Relaxed structures: P6222 NbSi2(0001) on I4/mcm Zr2Si(101)

7 cells of NbSi2(0001) on 5 of Zr2Si(101), with [1-100] along [10-1]; the film is strained by +2.2% and −1.2% in the plane and −0.1% along its normal. The learned potential PET-MAD placed the film on the substrate, for up to three pairs of terminations. DFT then relaxed up to 6 Å on each side of the interface, with the rest of the substrate held and the rest of the film rigid, and the same atoms of each slab alone.

The interface (42 Nb, 114 Si and 60 Zr atoms), relaxed in r2SCAN+rVV10:
216
Lattice="6.6733 5.2154 0 -13.5267 10.4308 0 0 0 38.4" pbc="T T F"
Zr 0.395 3.161 7.3
Zr -9.055 8.377 7.3
Zr -3.681 8.377 7.3
Zr 1.694 8.377 7.3
Zr -7.757 13.592 7.3
Si 0.421 0.385 7.512
Si -3.655 5.601 7.512
Si 1.72 5.601 7.512
Si -7.731 10.816 7.512
Si -2.356 10.816 7.512
Zr -6.328 6.293 7.997
Zr -0.954 6.293 7.997
Zr 4.421 6.293 7.997
Zr -10.404 11.508 7.997
Zr -5.03 11.508 7.997
Zr -2.208 3.783 9.202
Zr 3.167 3.783 9.202
Zr -11.659 8.998 9.202
Zr -6.284 8.998 9.202
Zr -0.91 8.998 9.202
Si -4.898 4.581 9.619
Si 0.476 4.581 9.619
Si 5.851 4.581 9.619
Si -8.974 9.796 9.619
Si -3.6 9.796 9.619
Zr 0.58 1.792 9.979
Zr -8.871 7.008 9.979
Zr -3.496 7.008 9.979
Zr 1.879 7.008 9.979
Zr -7.572 12.223 9.979
Zr -6.297 6.343 11.294
Zr -0.922 6.343 11.294
Zr 4.452 6.343 11.294
Zr -10.373 11.559 11.294
Zr -4.998 11.559 11.294
Si -0.828 3.555 11.674
Si 4.547 3.555 11.674
Si -10.279 8.771 11.674
Si -4.904 8.771 11.674
Si 0.471 8.771 11.674
Zr -3.517 4.331 12.06
Zr 1.858 4.331 12.06
Zr -7.593 9.546 12.06
Zr -2.218 9.546 12.06
Zr -6.294 14.762 12.06
Zr 0.537 1.762 13.396
Zr -8.9 6.968 13.355
Zr -3.525 6.97 13.376
Zr 1.844 6.96 13.393
Zr -7.622 12.191 13.354
Si -6.191 7.73 13.727
Si -0.827 7.731 13.748
Si -4.91 12.952 13.706
Si -2.141 2.524 13.762
Si 3.228 2.535 13.761
Zr -6.115 4.94 14.13
Zr 4.626 4.946 14.131
Zr -10.205 10.171 14.113
Zr -4.821 10.155 14.112
Zr -0.749 4.941 14.151
Zr -7.641 9.491 15.349
Zr -3.569 4.338 15.424
Zr -2.26 9.516 15.357
Zr -6.348 14.731 15.351
Zr 1.809 4.326 15.494
Si -6.243 11.909 15.734
Si -7.504 6.695 15.798
Si -2.136 6.737 15.802
Si 3.288 6.705 15.792
Si -11.591 11.92 15.835
Zr -3.547 12.762 16.13
Zr -0.763 2.328 16.231
Zr -4.843 7.537 16.207
Zr 0.551 7.518 16.217
Zr -8.941 12.806 16.193
Zr -10.198 10.233 17.648
Zr -4.892 10.295 17.643
Si -7.566 10.949 17.636
Si -2.186 10.921 17.645
Zr -6.131 4.985 17.673
Zr -0.788 5.09 17.683
Si -12.882 10.863 17.746
Zr 4.645 5.155 17.939
Si -3.514 5.752 17.911
Zr -3.517 2.943 18.04
Zr -6.109 13.328 18.007
Si 1.857 5.706 18.053
Zr -2.156 8.144 18.122
Zr -7.536 8.185 18.098
Zr 1.739 2.899 18.23
Si -1.855 6.039 20.043
Nb 0.392 7.719 20.028
Si -9.578 8.94 20.011
Si -9.974 11.806 19.996
Si -4.238 4.395 20.093
Si 0.661 4.889 20.117
Nb -4.508 7.094 20.132
Si -7.744 13.537 20.078
Nb -1.497 3.257 20.171
Si 3.043 6.693 20.2
Nb -12.152 10.034 20.221
Nb -7.328 10.734 20.198
Nb -2.511 11.42 20.16
Si -5.104 12.374 20.198
Si -6.646 5.278 20.289
Si -4.777 9.728 20.272
Nb 3.263 4.041 20.379
Si 5.477 5.762 20.389
Si 1.086 2.272 20.547
Si -7.07 8.018 20.527
Si -2.245 8.76 20.534
Nb -2.977 5.169 22.304
Nb 1.802 5.893 22.347
Si -0.795 6.917 22.29
Si 1.513 8.602 22.301
Si -8.543 9.884 22.33
Nb -8.809 12.604 22.342
Si -6.648 14.34 22.342
Si -2.679 2.468 22.375
Si -0.39 4.119 22.357
Si -5.599 6.21 22.369
Si -3.355 7.809 22.439
Si -3.705 10.65 22.387
Si -10.95 10.867 22.351
Si -6.163 11.6 22.355
Nb -4.003 13.357 22.356
Nb -0.101 1.413 22.513
Si 2.13 3.218 22.495
Si 4.444 4.866 22.457
Si -8.13 7.066 22.456
Nb -5.877 8.914 22.5
Nb -1.05 9.653 22.492
Nb -0.585 5.535 24.549
Si -0.177 2.875 24.624
Si -2.867 3.761 24.57
Si 1.921 4.522 24.612
Nb -5.374 4.771 24.557
Nb 4.206 6.285 24.584
Si -3.084 6.541 24.589
Si 1.696 7.314 24.57
Si -5.783 7.453 24.623
Si -0.992 8.18 24.603
Nb -8.279 8.53 24.583
Nb -3.489 9.258 24.588
Si -10.802 9.544 24.581
Si -5.998 10.327 24.627
Si -13.481 10.411 24.627
Si -1.195 11.049 24.645
Si -8.682 11.197 24.573
Si -3.894 11.954 24.594
Nb -11.202 12.217 24.596
Nb -6.404 12.98 24.572
Si -8.917 13.991 24.605
Si 1.055 2.365 26.783
Nb -1.524 3.294 26.799
Nb 3.268 4.039 26.799
Si -4.099 4.222 26.783
Si 0.694 4.967 26.783
Si -6.649 5.345 26.783
Si 5.486 5.712 26.783
Si -1.857 6.09 26.783
Si 2.935 6.835 26.783
Nb -4.436 7.019 26.799
Nb 0.357 7.764 26.799
Si -7.01 7.948 26.783
Si -2.218 8.693 26.783
Si -9.561 9.07 26.783
Si -4.768 9.816 26.783
Nb -12.139 10 26.799
Nb -7.347 10.745 26.799
Nb -2.555 11.49 26.799
Si -9.921 11.673 26.783
Si -5.129 12.418 26.783
Si -7.68 13.541 26.783
Nb -0.065 1.431 28.925
Nb -2.976 5.157 28.925
Nb 1.816 5.902 28.925
Nb -5.888 8.882 28.925
Nb -1.095 9.627 28.925
Nb -8.799 12.607 28.925
Nb -4.007 13.352 28.925
Si -2.699 2.438 28.972
Si 2.093 3.183 28.972
Si -0.345 4.151 28.972
Si 4.447 4.896 28.972
Si -5.61 6.164 28.972
Si -0.818 6.909 28.972
Si -8.049 7.131 28.972
Si -3.257 7.876 28.972
Si 1.535 8.621 28.972
Si -8.522 9.889 28.972
Si -3.73 10.634 28.972
Si -10.961 10.856 28.972
Si -6.168 11.601 28.972
Si -6.641 14.359 28.972
Si -0.282 2.816 31.144
Si 4.51 3.561 31.144
Si -2.759 3.774 31.141
Si 2.033 4.519 31.141
Nb -5.374 4.784 31.091
Nb -0.581 5.528 31.091
Nb 4.211 6.274 31.091
Si -3.194 6.541 31.144
Si 1.599 7.286 31.144
Si -5.67 7.5 31.141
Si -0.878 8.245 31.141
Nb -8.285 8.509 31.091
Nb -3.493 9.254 31.091
Si -10.898 9.521 31.144
Si -6.105 10.267 31.144
Si -13.374 10.48 31.141
Si -1.313 11.012 31.144
Si -8.582 11.225 31.141
Si -3.79 11.97 31.141
Nb -11.197 12.234 31.091
Nb -6.404 12.979 31.091

The strained slab of P6222 NbSi2(0001) alone (42 Nb and 84 Si atoms), relaxed in r2SCAN+rVV10:
126
Lattice="6.6733 5.2154 0 -13.5267 10.4308 0 0 0 24" pbc="T T F"
Si 1.146 2.337 6.492
Si -4.201 4.238 6.492
Si 0.592 4.982 6.492
Si -6.559 5.318 6.492
Si 5.386 5.727 6.492
Si -1.766 6.063 6.492
Si 3.028 6.808 6.492
Si -7.11 7.963 6.492
Si -2.318 8.709 6.492
Si -9.469 9.042 6.492
Si -4.677 9.787 6.492
Si -10.022 11.688 6.492
Si -5.23 12.434 6.492
Si -7.588 13.512 6.492
Nb -1.526 3.287 6.639
Nb 3.266 4.032 6.639
Nb -4.438 7.012 6.639
Nb 0.354 7.757 6.639
Nb -12.142 9.992 6.639
Nb -7.349 10.737 6.639
Nb -2.557 11.482 6.639
Nb -0.071 1.424 8.69
Si -2.716 2.446 8.694
Si 2.077 3.191 8.694
Si -0.338 4.128 8.694
Si 4.455 4.873 8.694
Nb -2.983 5.149 8.69
Nb 1.81 5.895 8.69
Si -5.627 6.171 8.694
Si -0.835 6.916 8.694
Si -8.041 7.108 8.694
Si -3.249 7.853 8.694
Si 1.543 8.598 8.694
Nb -5.894 8.875 8.69
Nb -1.101 9.62 8.69
Si -8.538 9.897 8.694
Si -3.746 10.642 8.694
Si -10.953 10.834 8.694
Si -6.161 11.579 8.694
Nb -8.806 12.6 8.69
Nb -4.013 13.345 8.69
Si -6.657 14.367 8.694
Si -0.198 2.831 10.899
Si -2.854 3.742 10.899
Si 1.938 4.487 10.899
Nb -5.377 4.777 10.89
Nb -0.585 5.522 10.89
Nb 4.207 6.267 10.89
Si -3.109 6.557 10.899
Si 1.683 7.302 10.899
Si -5.765 7.467 10.899
Si -0.973 8.213 10.899
Nb -8.289 8.502 10.89
Nb -3.496 9.247 10.89
Si -10.813 9.537 10.899
Si -6.02 10.282 10.899
Si -13.469 10.448 10.899
Si -1.228 11.027 10.899
Si -8.677 11.193 10.899
Si -3.884 11.938 10.899
Nb -11.2 12.228 10.89
Nb -6.408 12.973 10.89
Si -8.932 14.007 10.899
Si 1.052 2.357 13.086
Nb -1.527 3.286 13.103
Nb 3.265 4.031 13.103
Si -4.101 4.214 13.086
Si 0.691 4.959 13.086
Si -6.652 5.337 13.086
Si 5.483 5.704 13.086
Si -1.86 6.082 13.086
Si 2.933 6.827 13.086
Nb -4.438 7.011 13.103
Nb 0.354 7.756 13.103
Si -7.013 7.94 13.086
Si -2.221 8.684 13.086
Si -9.563 9.062 13.086
Si -4.771 9.807 13.086
Nb -12.142 9.992 13.103
Nb -7.35 10.736 13.103
Nb -2.557 11.482 13.103
Si -9.924 11.665 13.086
Si -5.132 12.41 13.086
Si -7.683 13.533 13.086
Nb -0.068 1.423 15.229
Nb -2.979 5.148 15.229
Nb 1.813 5.893 15.229
Nb -5.89 8.874 15.229
Nb -1.098 9.619 15.229
Nb -8.802 12.599 15.229
Nb -4.01 13.344 15.229
Si -2.702 2.43 15.276
Si 2.091 3.175 15.276
Si -0.348 4.143 15.276
Si 4.444 4.888 15.276
Si -5.613 6.155 15.276
Si -0.821 6.9 15.276
Si -8.052 7.123 15.276
Si -3.26 7.868 15.276
Si 1.533 8.613 15.276
Si -8.525 9.881 15.276
Si -3.732 10.626 15.276
Si -10.964 10.848 15.276
Si -6.171 11.593 15.276
Si -6.644 14.351 15.276
Si -0.285 2.808 17.448
Si 4.507 3.553 17.448
Si -2.762 3.766 17.445
Si 2.03 4.511 17.445
Nb -5.376 4.775 17.395
Nb -0.584 5.52 17.395
Nb 4.208 6.265 17.395
Si -3.196 6.533 17.448
Si 1.596 7.278 17.448
Si -5.673 7.491 17.445
Si -0.881 8.236 17.445
Nb -8.288 8.501 17.395
Nb -3.496 9.246 17.395
Si -10.9 9.513 17.448
Si -6.108 10.258 17.448
Si -13.377 10.472 17.445
Si -1.316 11.003 17.448
Si -8.585 11.217 17.445
Si -3.792 11.962 17.445
Nb -11.199 12.226 17.395
Nb -6.407 12.971 17.395
